Relaxed structures from a DFT study of CH3C(CH2)OH adsorbed on Mo(110)

They can include metastable forms and reference structures, such as a clean host or a free molecule. Learned potentials proposed many of the starting structures, and made any amorphous part.

A slab (C3H6Mo64O), relaxed in rev-vdW-DF2 with the first 32 atoms held:
74
Lattice="10.9074 0 0 -3.6358 10.2836 0 0 0 25" pbc="T T F"
Mo 0 0 6
Mo 2.727 0 6
Mo 5.454 0 6
Mo 8.181 0 6
Mo -0.909 2.571 6
Mo 1.818 2.571 6
Mo 4.545 2.571 6
Mo 7.272 2.571 6
Mo -1.818 5.142 6
Mo 0.909 5.142 6
Mo 3.636 5.142 6
Mo 6.363 5.142 6
Mo -2.727 7.713 6
Mo 0 7.713 6
Mo 2.727 7.713 6
Mo 5.454 7.713 6
Mo 0.909 1.285 8.226
Mo 3.636 1.285 8.226
Mo 6.363 1.285 8.226
Mo 9.089 1.285 8.226
Mo 0 3.856 8.226
Mo 2.727 3.856 8.226
Mo 5.454 3.856 8.226
Mo 8.181 3.856 8.226
Mo -0.909 6.427 8.226
Mo 1.818 6.427 8.226
Mo 4.545 6.427 8.226
Mo 7.272 6.427 8.226
Mo -1.818 8.998 8.226
Mo 0.909 8.998 8.226
Mo 3.636 8.998 8.226
Mo 6.363 8.998 8.226
Mo 4.536 2.549 10.441
Mo -2.715 7.736 10.432
Mo 2.728 0.001 10.467
Mo 5.455 0.001 10.466
Mo 8.181 0 10.457
Mo 10.904 -0.001 10.46
Mo 1.818 2.573 10.462
Mo 7.27 2.571 10.471
Mo 9.988 2.579 10.46
Mo 0.912 5.145 10.453
Mo 3.648 5.14 10.47
Mo 6.37 5.131 10.46
Mo 9.076 5.149 10.484
Mo 0.001 7.712 10.467
Mo 2.73 7.713 10.459
Mo 5.459 7.704 10.47
Mo 0.915 1.282 12.593
Mo 3.638 1.281 12.601
Mo 6.359 1.279 12.602
Mo 9.082 1.295 12.604
Mo 5.463 3.849 12.601
Mo 0.013 3.873 12.606
Mo 2.71 3.865 12.589
Mo -0.885 6.437 12.592
Mo 1.837 6.418 12.606
Mo 4.524 6.454 12.636
Mo -1.829 8.993 12.599
Mo 0.909 9.002 12.599
Mo 3.641 8.999 12.605
Mo 6.367 8.992 12.595
Mo 8.276 3.8 12.706
Mo 7.255 6.408 12.676
C 5.85 5.439 14.338
H 5.569 4.353 14.6
C 7.285 5.664 14.725
O 7.909 4.335 14.879
H 5.137 6.064 14.925
H 8.833 4.481 15.178
H 7.057 7.489 15.833
C 7.586 6.529 15.923
H -2.246 6.758 15.99
H 7.265 6.033 16.858

A slab (C3H6Mo64O), relaxed in rev-vdW-DF2 with the first 32 atoms held:
74
Lattice="10.9074 0 0 -3.6358 10.2836 0 0 0 25" pbc="T T F"
Mo 0 0 6
Mo 2.727 0 6
Mo 5.454 0 6
Mo 8.181 0 6
Mo -0.909 2.571 6
Mo 1.818 2.571 6
Mo 4.545 2.571 6
Mo 7.272 2.571 6
Mo -1.818 5.142 6
Mo 0.909 5.142 6
Mo 3.636 5.142 6
Mo 6.363 5.142 6
Mo -2.727 7.713 6
Mo 0 7.713 6
Mo 2.727 7.713 6
Mo 5.454 7.713 6
Mo 0.909 1.285 8.226
Mo 3.636 1.285 8.226
Mo 6.363 1.285 8.226
Mo 9.089 1.285 8.226
Mo 0 3.856 8.226
Mo 2.727 3.856 8.226
Mo 5.454 3.856 8.226
Mo 8.181 3.856 8.226
Mo -0.909 6.427 8.226
Mo 1.818 6.427 8.226
Mo 4.545 6.427 8.226
Mo 7.272 6.427 8.226
Mo -1.818 8.998 8.226
Mo 0.909 8.998 8.226
Mo 3.636 8.998 8.226
Mo 6.363 8.998 8.226
Mo 0.894 5.122 10.436
Mo 0.004 0.002 10.46
Mo 5.451 0.009 10.457
Mo 8.185 0.003 10.471
Mo -0.906 2.568 10.475
Mo 1.823 2.564 10.451
Mo 4.546 2.571 10.458
Mo 7.276 2.573 10.467
Mo 6.357 5.144 10.456
Mo 9.079 5.141 10.461
Mo 3.623 5.155 10.471
Mo 0.018 7.696 10.486
Mo 2.723 7.724 10.473
Mo 5.457 7.71 10.452
Mo 8.178 7.712 10.451
Mo -0.895 10.276 10.459
Mo 0.919 1.286 12.603
Mo 3.651 1.28 12.602
Mo 6.371 1.298 12.607
Mo 9.088 1.291 12.613
Mo 0.033 3.827 12.584
Mo 2.749 3.854 12.589
Mo 5.459 3.851 12.605
Mo 8.166 3.858 12.595
Mo 4.58 6.432 12.61
Mo 7.261 6.431 12.605
Mo -0.944 6.46 12.612
Mo -1.835 8.994 12.587
Mo 3.675 9.006 12.56
Mo 6.37 9.002 12.603
Mo 1.832 6.385 12.719
Mo 0.864 9.034 12.681
C 0.383 6.142 14.523
H -0.618 6.646 14.709
C 1.513 7.042 14.799
O 1.058 8.44 14.847
H 0.419 5.19 15.072
H 1.79 8.988 15.202
H 2.778 5.696 15.89
C 2.465 6.748 15.927
H 3.377 7.362 15.852
H 1.983 6.938 16.905

A slab (C3H6Mo64O), relaxed in rev-vdW-DF2 with the first 32 atoms held:
74
Lattice="10.9074 0 0 -3.6358 10.2836 0 0 0 25" pbc="T T F"
Mo 0 0 6
Mo 2.727 0 6
Mo 5.454 0 6
Mo 8.181 0 6
Mo -0.909 2.571 6
Mo 1.818 2.571 6
Mo 4.545 2.571 6
Mo 7.272 2.571 6
Mo -1.818 5.142 6
Mo 0.909 5.142 6
Mo 3.636 5.142 6
Mo 6.363 5.142 6
Mo -2.727 7.713 6
Mo 0 7.713 6
Mo 2.727 7.713 6
Mo 5.454 7.713 6
Mo 0.909 1.285 8.226
Mo 3.636 1.285 8.226
Mo 6.363 1.285 8.226
Mo 9.089 1.285 8.226
Mo 0 3.856 8.226
Mo 2.727 3.856 8.226
Mo 5.454 3.856 8.226
Mo 8.181 3.856 8.226
Mo -0.909 6.427 8.226
Mo 1.818 6.427 8.226
Mo 4.545 6.427 8.226
Mo 7.272 6.427 8.226
Mo -1.818 8.998 8.226
Mo 0.909 8.998 8.226
Mo 3.636 8.998 8.226
Mo 6.363 8.998 8.226
Mo 7.274 2.572 10.445
Mo 3.655 5.16 10.427
Mo 5.44 0.003 10.463
Mo -0.906 2.575 10.472
Mo 1.817 2.567 10.48
Mo 4.541 2.573 10.462
Mo -1.809 5.137 10.458
Mo 0.923 5.137 10.474
Mo 6.369 5.139 10.467
Mo -2.725 7.712 10.466
Mo -0.001 7.712 10.458
Mo 2.72 7.711 10.469
Mo 5.455 7.715 10.465
Mo -0.914 10.281 10.464
Mo 4.54 10.279 10.46
Mo 7.265 10.27 10.457
Mo 0.914 1.244 12.597
Mo 6.363 1.279 12.599
Mo 9.032 1.257 12.573
Mo 8.189 3.83 12.617
Mo 2.736 3.862 12.641
Mo 5.492 3.86 12.585
Mo -0.894 6.405 12.602
Mo 1.812 6.448 12.6
Mo 4.544 6.439 12.589
Mo 7.272 6.432 12.596
Mo -1.817 9.013 12.608
Mo 0.894 9.011 12.606
Mo 3.643 8.984 12.606
Mo 6.36 8.983 12.611
Mo 3.681 1.287 12.672
Mo -0.091 3.852 12.656
O 0.733 2.714 14.476
C 3.194 2.697 14.572
C 1.978 3.518 14.683
H 3.024 1.598 14.767
H 4.037 3.049 15.179
H 0.219 2.549 15.3
H 0.953 5.169 15.631
C 1.792 4.48 15.82
H 2.702 5.083 15.941
H 1.612 3.944 16.774

A slab (C3H6Mo64O), relaxed in rev-vdW-DF2 with the first 32 atoms held:
74
Lattice="10.9074 0 0 -3.6358 10.2836 0 0 0 25" pbc="T T F"
Mo 0 0 6
Mo 2.727 0 6
Mo 5.454 0 6
Mo 8.181 0 6
Mo -0.909 2.571 6
Mo 1.818 2.571 6
Mo 4.545 2.571 6
Mo 7.272 2.571 6
Mo -1.818 5.142 6
Mo 0.909 5.142 6
Mo 3.636 5.142 6
Mo 6.363 5.142 6
Mo -2.727 7.713 6
Mo 0 7.713 6
Mo 2.727 7.713 6
Mo 5.454 7.713 6
Mo 0.909 1.285 8.226
Mo 3.636 1.285 8.226
Mo 6.363 1.285 8.226
Mo 9.089 1.285 8.226
Mo 0 3.856 8.226
Mo 2.727 3.856 8.226
Mo 5.454 3.856 8.226
Mo 8.181 3.856 8.226
Mo -0.909 6.427 8.226
Mo 1.818 6.427 8.226
Mo 4.545 6.427 8.226
Mo 7.272 6.427 8.226
Mo -1.818 8.998 8.226
Mo 0.909 8.998 8.226
Mo 3.636 8.998 8.226
Mo 6.363 8.998 8.226
Mo 7.291 2.578 10.446
Mo 2.728 7.695 10.448
Mo -0.001 0.007 10.466
Mo 2.726 0.007 10.462
Mo 8.178 0.007 10.469
Mo -0.896 2.574 10.454
Mo 1.819 2.57 10.463
Mo 4.548 2.569 10.465
Mo -1.815 5.147 10.463
Mo 0.908 5.14 10.469
Mo 3.637 5.141 10.46
Mo 6.357 5.14 10.463
Mo -2.728 7.714 10.46
Mo 0.002 7.715 10.467
Mo 5.448 7.712 10.463
Mo 1.823 10.273 10.465
Mo 0.898 1.276 12.608
Mo 3.612 1.294 12.617
Mo 6.3 1.303 12.649
Mo 9.072 1.254 12.647
Mo -0.004 3.842 12.606
Mo 2.723 3.861 12.596
Mo 5.444 3.881 12.611
Mo 8.185 3.875 12.566
Mo -0.906 6.421 12.598
Mo 1.828 6.429 12.602
Mo 4.549 6.443 12.607
Mo 7.276 6.429 12.612
Mo -1.823 8.996 12.608
Mo 0.895 8.996 12.575
Mo 3.676 9.001 12.63
Mo 6.421 8.958 12.594
C 7.482 0.424 14.358
H 3.825 9.603 14.647
H 8.47 0.831 14.735
C 6.316 1.133 14.944
H 7.192 2.863 15.014
H 1.521 9.634 15.341
O 6.547 2.356 15.56
C 5.312 0.358 15.756
H 4.344 0.878 15.792
H 5.682 0.258 16.793

A slab (C3H6Mo64O), relaxed in rev-vdW-DF2 with the first 32 atoms held:
74
Lattice="10.9074 0 0 -3.6358 10.2836 0 0 0 25" pbc="T T F"
Mo 0 0 6
Mo 2.727 0 6
Mo 5.454 0 6
Mo 8.181 0 6
Mo -0.909 2.571 6
Mo 1.818 2.571 6
Mo 4.545 2.571 6
Mo 7.272 2.571 6
Mo -1.818 5.142 6
Mo 0.909 5.142 6
Mo 3.636 5.142 6
Mo 6.363 5.142 6
Mo -2.727 7.713 6
Mo 0 7.713 6
Mo 2.727 7.713 6
Mo 5.454 7.713 6
Mo 0.909 1.285 8.226
Mo 3.636 1.285 8.226
Mo 6.363 1.285 8.226
Mo 9.089 1.285 8.226
Mo 0 3.856 8.226
Mo 2.727 3.856 8.226
Mo 5.454 3.856 8.226
Mo 8.181 3.856 8.226
Mo -0.909 6.427 8.226
Mo 1.818 6.427 8.226
Mo 4.545 6.427 8.226
Mo 7.272 6.427 8.226
Mo -1.818 8.998 8.226
Mo 0.909 8.998 8.226
Mo 3.636 8.998 8.226
Mo 6.363 8.998 8.226
Mo 1.803 10.263 10.436
Mo 2.717 -0.001 10.461
Mo 8.168 0.013 10.471
Mo 10.902 0.002 10.456
Mo -0.905 2.568 10.452
Mo 1.815 2.571 10.451
Mo 4.563 2.554 10.486
Mo 7.268 2.582 10.473
Mo -1.814 5.144 10.47
Mo 0.912 5.144 10.461
Mo 3.649 5.134 10.459
Mo 6.359 5.15 10.457
Mo -2.723 7.715 10.467
Mo 0.003 7.71 10.474
Mo 2.732 7.706 10.451
Mo 5.455 7.713 10.458
Mo 0.898 1.29 12.605
Mo 3.599 1.319 12.611
Mo 9.124 1.29 12.611
Mo 0.008 3.86 12.602
Mo 2.71 3.852 12.588
Mo 8.219 3.865 12.56
Mo -0.911 6.433 12.613
Mo 1.828 6.428 12.603
Mo 4.56 6.422 12.602
Mo 7.28 6.439 12.607
Mo -1.832 8.999 12.594
Mo 0.943 8.97 12.585
Mo 3.659 8.995 12.589
Mo 6.367 8.993 12.605
Mo 6.378 1.241 12.716
Mo 5.409 3.891 12.682
C 4.925 0.992 14.516
H 3.926 1.502 14.703
C 6.058 1.886 14.799
O 5.608 3.287 14.848
H 4.954 0.038 15.063
H 6.344 3.832 15.199
H 7.309 0.531 15.893
C 7.003 1.585 15.931
H 7.919 2.193 15.863
H 6.516 1.775 16.907
